Relaxed structures from a DFT study of interstitial Li at the antiphase boundary on (110) in AlAs (F-43m)

They can include metastable forms and reference structures, such as a clean host or a free molecule. Learned potentials proposed many of the starting structures, and made any amorphous part.

A guest at one site (Al108As108Li, charge +1), relaxed in r2SCAN:
217
Lattice="0 11.3577 0 -12.0466 0 0 0 0 36.3408" pbc="T T T"
Al -10.039 3.059 0.905
Al -6.024 3.06 0.905
Al -2.008 3.06 0.905
As -8.031 4.476 0.89
As -4.016 4.476 0.89
As 0 4.476 0.89
Al -10.039 8.738 0.905
Al -6.024 8.738 0.905
Al -2.008 8.738 0.905
As -8.031 10.155 0.89
As -4.016 10.155 0.89
As 0 10.155 0.89
Al -8.031 0.222 2.885
Al -4.016 0.222 2.885
Al 0 0.222 2.885
As -10.039 1.637 2.922
As -6.024 1.637 2.922
As -2.008 1.637 2.922
Al -8.031 5.901 2.885
Al -4.016 5.901 2.885
Al 0 5.901 2.885
As -10.039 7.316 2.922
As -6.024 7.316 2.922
As -2.008 7.316 2.922
Al -10.039 3.08 4.922
Al -6.023 3.08 4.922
Al -2.008 3.08 4.922
As -8.031 4.483 4.876
As -4.016 4.483 4.877
As 0 4.483 4.876
Al -10.039 8.759 4.922
Al -6.024 8.759 4.922
Al -2.008 8.759 4.922
As -8.031 10.162 4.877
As -4.016 10.162 4.877
As 0 10.162 4.877
As -10.039 1.543 6.886
As -6.023 1.543 6.885
As -2.008 1.543 6.885
As -10.039 7.222 6.885
As -6.023 7.222 6.885
As -2.008 7.222 6.885
Al -8.031 0.085 6.975
Al -4.016 0.085 6.974
Al 0 0.085 6.975
Al -8.031 5.765 6.974
Al -4.016 5.764 6.974
Al 0 5.765 6.974
As -10.039 2.716 9.048
As -6.023 2.715 9.048
As -2.008 2.715 9.048
Al -8.031 4.173 8.951
Al -4.016 4.174 8.952
Al -0.001 4.173 8.951
As -10.039 8.394 9.048
As -6.023 8.394 9.048
As -2.008 8.394 9.048
Al -8.031 9.852 8.952
Al -4.016 9.852 8.952
Al 0 9.852 8.952
Al -10.039 1.178 11
Al -6.023 1.179 11.001
Al -2.009 1.179 11.001
Al -10.039 6.859 11.002
Al -6.023 6.86 11.003
Al -2.009 6.86 11.003
As -8.031 5.456 11.057
As -4.016 5.456 11.059
As -0.001 5.456 11.057
As -8.031 11.134 11.059
As -4.016 11.133 11.058
As 0 11.134 11.059
As -10.039 2.627 13.012
As -6.021 2.621 13.014
As -2.011 2.621 13.014
Al -8.026 4.037 13.036
Al -4.016 4.04 13.041
Al -0.006 4.037 13.036
As -10.039 8.302 13.015
As -6.023 8.303 13.014
As -2.008 8.303 13.014
Al -8.031 9.718 13.043
Al -4.016 9.719 13.043
Al -0.001 9.718 13.043
Al -10.039 1.178 14.993
Al -6.017 1.202 15.023
Al -2.014 1.202 15.022
As -8.028 5.471 15.036
As -4.015 5.462 15.048
As -0.003 5.471 15.036
Al -10.039 6.884 15.024
Al -6.016 6.886 15.024
Al -2.015 6.886 15.024
As -8.025 11.141 15.053
As -4.016 11.136 15.051
As -0.006 11.141 15.053
As -10.04 2.608 17.039
Al -7.986 4.045 17.007
Al -4.016 4.049 17.044
Al -0.046 4.045 17.007
As -10.039 8.309 17.042
Al -8.026 9.723 17.048
Al -0.006 9.723 17.048
As -6.01 2.61 17.054
As -2.022 2.61 17.054
As -6.023 8.298 17.05
As -2.008 8.298 17.05
Al -4.016 9.725 17.052
Al -10.039 1.138 19.075
Al -6.017 1.203 19.076
Al -2.015 1.203 19.076
Li -10.039 4.04 19.07
As -8.012 5.474 19.06
As -4.015 5.452 19.061
As -0.018 5.474 19.06
Al -10.038 6.949 19.076
Al -5.988 6.912 19.076
Al -2.041 6.911 19.076
As -8.016 11.129 19.06
As -4.016 11.136 19.06
As -0.016 11.129 19.06
As -10.039 2.611 21.112
As -6.009 2.609 21.102
As -2.023 2.609 21.103
Al -7.984 4.043 21.112
Al -4.016 4.047 21.075
Al -0.048 4.043 21.112
As -10.039 8.311 21.114
As -6.024 8.3 21.106
As -2.008 8.3 21.105
Al -8.027 9.722 21.071
Al -4.016 9.723 21.067
Al -0.005 9.722 21.071
Al -6.017 1.18 23.124
Al -2.015 1.18 23.125
As -8.029 5.464 23.076
As -4.016 5.454 23.064
As -0.003 5.464 23.076
Al -10.039 6.864 23.121
Al -6.016 6.865 23.122
Al -2.015 6.865 23.121
As -8.026 11.135 23.058
As -4.016 11.128 23.061
As -0.005 11.135 23.059
Al -10.039 1.161 23.152
As -10.039 2.721 25.079
As -6.021 2.713 25.077
As -2.011 2.713 25.077
As -10.039 8.395 25.075
As -6.023 8.396 25.076
As -2.009 8.396 25.075
Al -8.025 4.172 25.18
Al -4.016 4.175 25.174
Al -0.006 4.172 25.18
Al -8.031 9.854 25.172
Al -4.016 9.855 25.173
Al -0.001 9.854 25.172
Al -8.03 0.085 27.151
Al -4.016 0.085 27.153
Al -0.001 0.085 27.151
As -10.039 1.542 27.239
As -6.023 1.543 27.241
As -2.008 1.543 27.241
Al -8.03 5.766 27.155
Al -4.016 5.765 27.152
Al -0.001 5.766 27.155
As -10.039 7.223 27.238
As -6.023 7.224 27.238
As -2.008 7.224 27.238
Al -10.039 3.081 29.206
Al -6.023 3.081 29.206
Al -2.008 3.081 29.206
As -8.031 4.484 29.248
As -4.016 4.485 29.247
As 0 4.484 29.248
Al -10.039 8.759 29.206
Al -6.023 8.76 29.206
Al -2.008 8.76 29.206
As -8.032 10.163 29.247
As -4.016 10.162 29.248
As 0 10.163 29.247
Al -8.031 0.222 31.242
Al -4.016 0.222 31.243
Al 0 0.222 31.242
As -10.039 1.637 31.201
As -6.023 1.637 31.202
As -2.008 1.637 31.202
Al -8.031 5.901 31.243
Al -4.016 5.901 31.242
Al 0 5.901 31.243
As -10.039 7.316 31.202
As -6.024 7.316 31.202
As -2.008 7.316 31.202
Al -10.039 3.06 33.222
Al -6.023 3.06 33.223
Al -2.008 3.06 33.223
As -8.031 4.476 33.234
As -4.016 4.476 33.234
As 0 4.476 33.234
Al -10.039 8.739 33.222
Al -6.024 8.738 33.222
Al -2.008 8.738 33.222
As -8.031 10.155 33.234
As -4.016 10.155 33.234
As 0 10.155 33.234
Al -8.031 0.22 35.234
Al -4.016 0.22 35.234
Al 0 0.22 35.234
As -10.039 1.638 35.232
As -6.024 1.638 35.233
As -2.008 1.638 35.233
Al -8.031 5.898 35.234
Al -4.016 5.899 35.234
Al 0 5.898 35.234
As -10.039 7.317 35.232
As -6.024 7.317 35.232
As -2.008 7.317 35.232

A guest at one site (Al108As108Li, charge +1), relaxed in r2SCAN:
217
Lattice="0 11.3577 0 -12.0466 0 0 0 0 36.3408" pbc="T T T"
Al -10.039 3.06 0.902
Al -6.023 3.06 0.902
Al -2.008 3.06 0.902
As -8.031 4.476 0.889
As -4.016 4.477 0.888
As 0 4.476 0.889
Al -10.039 8.739 0.901
Al -6.024 8.739 0.902
Al -2.008 8.739 0.902
As -8.031 10.155 0.888
As -4.016 10.155 0.889
As 0 10.155 0.888
Al -8.031 0.223 2.881
Al -4.016 0.222 2.882
Al 0 0.223 2.881
As -10.039 1.638 2.921
As -6.023 1.637 2.921
As -2.008 1.637 2.921
Al -8.031 5.9 2.883
Al -4.016 5.901 2.882
Al -0.001 5.9 2.883
As -10.039 7.315 2.919
As -6.024 7.316 2.921
As -2.008 7.316 2.921
Al -10.039 3.08 4.92
Al -6.023 3.08 4.919
Al -2.009 3.08 4.919
As -8.031 4.483 4.878
As -4.016 4.484 4.876
As -0.001 4.483 4.877
Al -10.039 8.761 4.915
Al -6.024 8.76 4.919
Al -2.008 8.76 4.919
As -8.031 10.164 4.875
As -4.016 10.163 4.876
As 0 10.164 4.875
As -10.039 1.543 6.885
As -6.023 1.544 6.885
As -2.009 1.544 6.885
As -10.039 7.222 6.876
As -6.024 7.224 6.885
As -2.008 7.224 6.885
Al -8.031 0.086 6.972
Al -4.016 0.085 6.974
Al -0.001 0.086 6.972
Al -8.031 5.765 6.974
Al -4.016 5.767 6.971
Al -0.001 5.765 6.974
Al -8.028 9.852 8.949
Al -0.004 9.852 8.949
As -10.039 2.717 9.047
As -6.021 2.719 9.047
As -2.011 2.719 9.047
Al -8.03 4.174 8.954
Al -4.016 4.179 8.951
Al -0.001 4.174 8.954
As -10.039 8.395 9.036
As -6.022 8.393 9.05
As -2.009 8.393 9.05
Al -4.016 9.855 8.955
Al -10.039 1.182 10.998
Al -6.019 1.188 11.001
Al -2.013 1.188 11.001
Al -10.039 6.848 10.971
Al -6.023 6.858 11.003
Al -2.008 6.858 11.003
As -8.03 5.452 11.067
As -4.016 5.454 11.063
As -0.001 5.452 11.067
As -8.026 11.144 11.052
As -4.016 11.133 11.066
As -0.006 11.144 11.052
As -10.039 8.354 12.94
As -10.039 2.617 13.016
As -6.026 2.624 13.022
As -2.006 2.624 13.022
Al -4.016 4.04 13.049
As -6.028 8.293 13.02
As -2.003 8.293 13.02
Al -8.01 9.743 13.04
Al -4.016 9.705 13.044
Al -0.021 9.743 13.04
Al -12.04 4.034 13.051
Al -8.039 4.034 13.051
Al -10.039 6.968 14.913
Al -10.039 1.21 15.032
Al -6.017 1.179 15.014
Al -2.014 1.179 15.014
Al -6.023 6.889 15.044
Al -2.008 6.888 15.044
As -4.016 11.12 15.048
As -12.029 5.461 15.075
As -8.049 5.461 15.075
As -4.016 5.463 15.054
As -12.04 11.138 15.063
As -8.039 11.138 15.063
As -10.039 2.645 17.06
As -5.96 2.561 17.06
As -2.072 2.561 17.06
Al -7.916 3.96 17.06
Al -0.116 3.96 17.06
Al -4.016 4.064 17.06
Li -10.039 5.482 17.061
As -10.039 8.273 17.06
As -6.021 8.298 17.06
As -2.01 8.298 17.06
Al -8.024 9.715 17.06
Al -4.016 9.721 17.06
Al -0.007 9.715 17.06
As -12.029 5.461 19.046
As -8.05 5.461 19.046
Al -10.039 1.21 19.089
Al -6.017 1.179 19.107
Al -2.014 1.179 19.107
As -4.016 5.463 19.067
Al -6.023 6.888 19.077
Al -2.008 6.888 19.077
As -12.039 11.138 19.057
As -8.039 11.138 19.057
As -4.016 11.119 19.073
Al -10.039 6.968 19.208
As -10.039 2.617 21.104
As -6.025 2.624 21.098
As -2.006 2.624 21.098
Al -12.04 4.034 21.069
Al -8.038 4.034 21.069
Al -4.016 4.039 21.071
As -6.029 8.293 21.101
As -2.003 8.293 21.101
Al -8.01 9.743 21.08
Al -4.016 9.705 21.076
Al -0.022 9.743 21.08
As -10.039 8.354 21.181
Al -10.039 1.182 23.123
Al -6.019 1.188 23.119
Al -2.013 1.188 23.119
As -8.03 5.452 23.053
As -4.016 5.453 23.057
As -0.001 5.452 23.053
Al -10.039 6.847 23.15
Al -6.023 6.858 23.117
Al -2.008 6.858 23.117
As -8.026 11.144 23.069
As -4.016 11.133 23.055
As -0.006 11.144 23.069
As -10.039 2.717 25.074
As -6.021 2.719 25.074
As -2.011 2.719 25.074
As -10.039 8.395 25.085
As -6.022 8.393 25.071
As -2.009 8.393 25.071
Al -8.031 4.174 25.166
Al -4.016 4.179 25.17
Al -0.001 4.174 25.166
Al -8.028 9.852 25.171
Al -4.016 9.855 25.166
Al -0.004 9.852 25.171
Al -8.031 0.086 27.149
Al -4.016 0.085 27.147
Al -0.001 0.086 27.149
Al -8.031 5.766 27.146
Al -4.016 5.767 27.149
Al -0.001 5.766 27.146
As -10.039 1.543 27.236
As -6.023 1.544 27.235
As -2.009 1.544 27.235
As -10.039 7.222 27.244
As -6.024 7.224 27.235
As -2.008 7.224 27.235
Al -10.039 3.08 29.201
Al -6.023 3.08 29.201
Al -2.008 3.08 29.201
As -8.031 4.483 29.243
As -4.016 4.484 29.244
As -0.001 4.483 29.243
Al -10.039 8.761 29.206
Al -6.024 8.76 29.201
Al -2.008 8.76 29.201
As -8.031 10.164 29.246
As -4.016 10.163 29.244
As 0 10.164 29.246
Al -8.031 0.223 31.239
Al -4.016 0.222 31.238
Al 0 0.223 31.239
As -10.039 1.638 31.199
As -6.023 1.637 31.199
As -2.008 1.637 31.199
Al -8.031 5.9 31.237
Al -4.016 5.901 31.238
Al -0.001 5.9 31.237
As -10.039 7.315 31.201
As -6.024 7.316 31.199
As -2.008 7.316 31.199
Al -10.039 3.06 33.219
Al -6.023 3.06 33.219
Al -2.008 3.06 33.219
As -8.031 4.476 33.232
As -4.016 4.477 33.232
As 0 4.476 33.231
Al -10.039 8.739 33.219
Al -6.024 8.739 33.218
Al -2.008 8.739 33.218
As -8.031 10.155 33.232
As -4.016 10.155 33.232
As 0 10.155 33.232
Al -8.031 0.22 35.23
Al -4.016 0.22 35.23
Al 0 0.22 35.231
As -10.039 1.639 35.23
As -6.023 1.639 35.23
As -2.008 1.639 35.23
Al -8.031 5.899 35.23
Al -4.016 5.899 35.23
Al 0 5.899 35.23
As -10.039 7.317 35.23
As -6.024 7.318 35.23
As -2.008 7.318 35.23

A guest at one site (Al108As108Li, charge +1), relaxed in r2SCAN:
217
Lattice="0 11.3577 0 -12.0466 0 0 0 0 36.3408" pbc="T T T"
Al -10.039 3.06 0.924
Al -6.022 3.058 0.924
Al -2.008 3.058 0.924
As -8.03 4.475 0.899
As -4.015 4.475 0.9
As 0 4.475 0.899
Al -10.039 8.737 0.923
Al -6.023 8.736 0.923
Al -2.008 8.736 0.923
As -8.031 10.153 0.902
As -4.015 10.153 0.9
As 0 10.153 0.902
Al -8.03 0.221 2.904
Al -4.015 0.221 2.903
Al 0 0.221 2.904
As -10.039 1.636 2.932
As -6.023 1.636 2.933
As -2.008 1.636 2.933
Al -8.031 5.9 2.902
Al -4.015 5.9 2.903
Al 0 5.9 2.902
As -10.039 7.315 2.933
As -6.023 7.315 2.933
As -2.007 7.315 2.933
Al -10.039 3.08 4.941
Al -6.023 3.08 4.941
Al -2.008 3.08 4.941
As -8.031 4.483 4.887
As -4.015 4.483 4.888
As 0 4.483 4.887
Al -10.039 8.758 4.941
Al -6.023 8.758 4.941
Al -2.008 8.758 4.941
As -8.031 10.161 4.888
As -4.015 10.161 4.888
As 0 10.161 4.888
As -10.039 1.544 6.897
As -6.023 1.544 6.898
As -2.008 1.544 6.898
As -10.039 7.222 6.897
As -6.023 7.222 6.897
As -2.008 7.222 6.897
Al -8.031 0.086 6.992
Al -4.015 0.086 6.991
Al 0 0.086 6.992
Al -8.031 5.765 6.991
Al -4.015 5.765 6.991
Al 0 5.765 6.991
Al -8.031 4.173 8.969
Al -4.015 4.174 8.969
Al 0 4.173 8.969
Al -8.031 9.852 8.969
Al -4.015 9.852 8.969
Al 0 9.852 8.969
As -10.039 2.716 9.059
As -6.023 2.716 9.06
As -2.008 2.716 9.06
As -10.039 8.394 9.06
As -6.023 8.394 9.06
As -2.008 8.394 9.06
Al -10.039 1.179 11.02
Al -6.023 1.179 11.02
Al -2.008 1.179 11.02
Al -10.039 6.858 11.02
Al -6.023 6.858 11.02
Al -2.008 6.858 11.02
As -8.031 5.455 11.069
As -4.015 5.455 11.069
As 0 5.455 11.069
As -8.031 11.134 11.069
As -4.015 11.134 11.069
As 0 11.134 11.069
As -10.039 2.623 13.023
As -6.023 2.623 13.023
As -2.007 2.623 13.023
As -10.039 8.301 13.023
As -6.023 8.301 13.023
As -2.008 8.301 13.023
Al -8.031 4.038 13.058
Al -4.015 4.038 13.058
Al 0 4.038 13.058
Al -8.031 9.716 13.058
Al -4.015 9.716 13.058
Al 0 9.716 13.058
Al -10.039 1.2 15.036
Al -6.023 1.2 15.037
Al -2.008 1.2 15.037
Al -10.039 6.879 15.037
Al -6.023 6.879 15.037
Al -2.008 6.879 15.037
As -8.031 5.463 15.056
As -4.015 5.463 15.056
As 0 5.463 15.056
As -8.031 11.141 15.056
As -4.015 11.141 15.056
As 0 11.141 15.056
Al -8.03 4.04 17.049
Al -4.015 4.04 17.05
Al 0 4.04 17.049
Al -8.031 9.719 17.049
Al -4.015 9.72 17.049
Al 0 9.719 17.05
As -10.039 2.622 17.053
As -6.023 2.621 17.054
As -2.008 2.621 17.054
As -10.039 8.3 17.054
As -6.023 8.3 17.054
As -2.008 8.3 17.054
Al -10.039 1.2 19.058
Al -6.023 1.201 19.061
Al -2.008 1.201 19.061
As -8.031 5.463 19.052
As -4.015 5.462 19.053
As 0 5.463 19.052
Al -10.039 6.879 19.061
Al -6.022 6.879 19.061
Al -2.008 6.879 19.061
As -8.03 11.142 19.053
As -4.015 11.142 19.052
As 0 11.142 19.053
Al -8.028 4.04 21.042
Al -4.015 4.04 21.044
Al -0.002 4.04 21.042
Al -8.029 9.715 21.04
Al -4.015 9.718 21.041
Al -0.001 9.715 21.04
As -10.039 2.627 21.081
As -6.023 2.624 21.086
As -2.008 2.624 21.086
As -10.039 8.303 21.085
As -6.022 8.302 21.084
As -2.009 8.302 21.084
As -8.03 5.459 23.038
As -4.015 5.455 23.042
As 0 5.459 23.038
As -8.027 11.131 23.039
As -4.015 11.132 23.04
As -0.003 11.131 23.039
Al -10.039 1.167 23.06
Al -6.02 1.18 23.08
Al -2.011 1.18 23.079
Al -10.039 6.862 23.079
Al -6.02 6.861 23.08
Al -2.01 6.861 23.08
As -10.039 2.743 25.003
As -6.019 2.713 25.05
As -2.012 2.713 25.05
Al -8.013 4.185 25.135
Al -4.015 4.18 25.14
Al -0.018 4.185 25.135
As -10.039 8.395 25.054
As -6.02 8.394 25.052
As -2.011 8.394 25.052
Al -8.028 9.846 25.129
Al -0.002 9.846 25.129
Al -4.015 9.858 25.137
Al -8 0.092 27.094
Al -4.015 0.083 27.12
Al -0.031 0.092 27.094
Al -8.022 5.758 27.125
Al -4.015 5.759 27.129
Al -0.008 5.758 27.125
As -10.039 1.593 27.173
As -6.012 1.557 27.224
As -2.019 1.558 27.224
As -10.039 7.205 27.206
As -6.022 7.224 27.216
As -2.009 7.224 27.216
Li -10.039 0.187 29.233
Al -10.039 3.136 29.18
Al -6.017 3.08 29.191
Al -2.014 3.08 29.191
As -8.017 4.496 29.241
As -4.015 4.49 29.241
As -0.013 4.496 29.241
Al -10.038 8.676 29.192
Al -5.986 8.727 29.189
Al -2.044 8.727 29.189
As -8.015 10.142 29.241
As -0.016 10.142 29.241
As -4.015 10.177 29.237
Al -4.015 0.213 31.249
As -6.01 1.647 31.201
As -2.02 1.647 31.201
As -10.039 1.653 31.217
Al -8.024 5.895 31.245
Al -4.015 5.895 31.241
Al -0.006 5.895 31.245
As -10.039 7.303 31.219
As -6.022 7.319 31.205
As -2.008 7.319 31.205
Al -7.987 0.214 31.283
Al -0.044 0.214 31.283
Al -6.017 3.056 33.237
Al -2.014 3.056 33.237
As -8.024 4.476 33.238
As -4.015 4.48 33.239
As -0.007 4.476 33.238
Al -10.039 8.732 33.237
Al -6.016 8.731 33.236
Al -2.015 8.731 33.236
As -4.015 10.156 33.242
Al -10.039 3.082 33.267
As -8.028 10.146 33.254
As -0.002 10.146 33.254
As -10.039 1.633 35.243
As -6.021 1.638 35.242
As -2.01 1.638 35.242
Al -8.03 5.896 35.249
Al -4.015 5.894 35.249
Al -0.001 5.896 35.249
As -10.039 7.315 35.242
As -6.022 7.315 35.242
As -2.008 7.315 35.241
Al -8.025 0.219 35.256
Al -4.015 0.216 35.251
Al -0.005 0.219 35.256

A guest at one site (Al108As108Li, charge +1), relaxed in r2SCAN:
217
Lattice="0 11.3577 0 -12.0466 0 0 0 0 36.3408" pbc="T T T"
Al -10.035 3.062 0.894
Al -6.02 3.063 0.892
Al -2.005 3.062 0.894
As -12.043 4.478 0.881
As -8.028 4.479 0.884
As -4.012 4.479 0.884
Al -10.035 8.741 0.892
Al -6.02 8.74 0.893
Al -2.005 8.741 0.892
As -12.043 10.157 0.884
As -8.027 10.157 0.885
As -4.013 10.157 0.885
Al -12.043 0.225 2.872
Al -8.025 0.224 2.874
Al -4.014 0.224 2.874
As -10.035 1.638 2.92
As -6.02 1.641 2.916
As -2.005 1.638 2.919
Al -12.043 5.906 2.865
Al -8.027 5.902 2.874
Al -4.013 5.902 2.875
As -10.034 7.318 2.918
As -6.02 7.318 2.918
As -2.006 7.318 2.917
Al -10.033 3.081 4.914
Al -6.02 3.077 4.915
Al -2.007 3.081 4.914
As -12.043 4.482 4.858
As -8.028 4.482 4.871
As -4.012 4.482 4.871
Al -10.031 8.769 4.906
Al -6.02 8.757 4.916
Al -2.008 8.769 4.906
As -12.043 10.166 4.869
As -8.024 10.17 4.874
As -4.015 10.169 4.874
As -10.043 1.545 6.89
As -6.02 1.542 6.887
As -1.998 1.545 6.89
Al -12.042 5.822 6.902
As -10.022 7.242 6.881
As -6.019 7.209 6.878
As -2.017 7.242 6.881
Al -12.044 0.077 6.967
Al -8.029 0.085 6.974
Al -4.011 0.084 6.974
Al -8.031 5.756 6.967
Al -4.008 5.756 6.967
Al -12.042 4.248 8.872
Al -8.024 9.833 8.938
Al -4.017 9.832 8.938
As -6.019 2.715 9.05
Al -8.023 4.186 8.963
Al -4.015 4.186 8.963
As -6.02 8.375 9.041
Al -12.043 9.861 8.955
As -10.038 2.711 9.066
As -2.001 2.711 9.066
As -10.043 8.39 9.06
As -1.998 8.39 9.06
Al -9.917 1.104 11.019
Al -2.122 1.104 11.019
Al -6.02 1.203 11.021
Li -12.043 2.653 10.992
Al -10.027 6.854 11.02
Al -6.02 6.865 11.019
Al -2.013 6.855 11.02
As -12.043 5.429 11.078
As -8.023 5.454 11.067
As -4.016 5.454 11.067
As -7.962 11.071 11.07
As -4.077 11.072 11.07
As -12.043 11.167 11.064
As -10.05 2.624 13.009
As -6.02 2.624 13.031
As -1.989 2.624 13.009
As -10.044 8.302 13.02
As -6.019 8.279 13.04
As -1.995 8.302 13.02
Al -8.026 4.05 13.062
Al -4.014 4.05 13.062
Al -12.043 9.734 13.068
Al -8.02 9.696 13.094
Al -4.019 9.696 13.093
Al -12.043 4.121 13.187
Al -10.042 1.2 15.055
Al -6.02 1.205 15.058
Al -1.998 1.2 15.055
As -12.043 5.514 15.141
As -8.033 5.457 15.065
As -4.006 5.457 15.065
Al -10.016 6.907 15.064
Al -6.02 6.869 15.064
Al -2.023 6.907 15.064
As -12.043 11.139 15.067
As -8.03 11.146 15.063
As -4.01 11.146 15.063
As -10.034 2.62 17.062
As -6.02 2.623 17.065
As -2.005 2.62 17.062
Al -12.043 4.033 17.107
Al -8.028 4.042 17.075
Al -4.012 4.042 17.075
As -10.03 8.311 17.075
As -6.02 8.302 17.063
As -2.009 8.311 17.075
Al -12.043 9.723 17.079
Al -8.024 9.729 17.077
Al -4.016 9.729 17.077
Al -10.034 1.202 19.089
Al -6.02 1.208 19.091
Al -2.005 1.202 19.089
As -12.043 5.469 19.081
As -8.027 5.465 19.066
As -4.013 5.465 19.066
Al -10.032 6.883 19.092
Al -6.02 6.884 19.088
Al -2.007 6.883 19.092
As -12.043 11.145 19.068
As -8.025 11.147 19.069
As -4.015 11.147 19.069
As -10.035 2.625 21.099
As -6.02 2.627 21.102
As -2.005 2.625 21.099
Al -12.043 4.04 21.079
Al -8.028 4.042 21.071
Al -4.012 4.042 21.071
As -10.035 8.304 21.102
As -6.02 8.303 21.1
As -2.005 8.304 21.102
Al -12.043 9.719 21.071
Al -8.027 9.72 21.071
Al -4.013 9.72 21.071
Al -10.035 1.182 23.109
Al -6.02 1.183 23.11
Al -2.005 1.182 23.109
As -12.043 5.459 23.062
As -8.028 5.458 23.056
As -4.012 5.458 23.056
Al -10.035 6.862 23.111
Al -6.02 6.861 23.11
Al -2.005 6.862 23.111
As -12.043 11.137 23.056
As -8.027 11.137 23.057
As -4.013 11.137 23.057
As -10.035 2.718 25.067
As -6.02 2.718 25.067
As -2.005 2.718 25.067
As -10.035 8.398 25.068
As -6.02 8.397 25.067
As -2.005 8.398 25.068
Al -12.043 4.175 25.164
Al -8.028 4.176 25.161
Al -4.012 4.176 25.161
Al -12.043 9.856 25.161
Al -8.027 9.855 25.161
Al -4.013 9.855 25.161
Al -12.043 0.089 27.139
Al -8.027 0.088 27.139
Al -4.013 0.088 27.139
Al -12.043 5.767 27.141
Al -8.028 5.767 27.139
Al -4.012 5.767 27.139
As -10.035 1.546 27.23
As -6.02 1.547 27.23
As -2.005 1.546 27.23
As -10.036 7.225 27.23
As -6.02 7.225 27.23
As -2.004 7.226 27.23
Al -10.035 3.083 29.191
Al -6.02 3.083 29.191
Al -2.005 3.083 29.191
As -12.043 4.486 29.241
As -8.028 4.486 29.24
As -4.012 4.486 29.24
Al -10.036 8.762 29.191
Al -6.02 8.762 29.191
Al -2.004 8.762 29.191
As -12.043 10.165 29.24
As -8.028 10.165 29.24
As -4.012 10.165 29.24
Al -12.043 0.225 31.229
Al -8.028 0.225 31.229
Al -4.012 0.225 31.229
As -10.035 1.64 31.195
As -6.02 1.64 31.194
As -2.005 1.64 31.195
Al -12.043 5.904 31.229
Al -8.028 5.903 31.229
Al -4.012 5.903 31.229
As -10.036 7.319 31.195
As -6.02 7.319 31.195
As -2.004 7.319 31.195
Al -10.035 3.062 33.209
Al -6.02 3.062 33.209
Al -2.005 3.062 33.209
As -12.043 4.478 33.227
As -8.028 4.479 33.227
As -4.012 4.479 33.227
Al -10.036 8.741 33.209
Al -6.02 8.741 33.209
Al -2.005 8.741 33.209
As -12.043 10.158 33.227
As -8.028 10.158 33.228
As -4.012 10.158 33.228
Al -12.043 0.222 35.222
Al -8.028 0.222 35.222
Al -4.013 0.222 35.222
As -10.035 1.641 35.227
As -6.02 1.641 35.226
As -2.005 1.641 35.227
Al -12.043 5.901 35.219
Al -8.028 5.901 35.221
Al -4.012 5.901 35.221
As -10.036 7.32 35.226
As -6.02 7.32 35.226
As -2.004 7.32 35.226
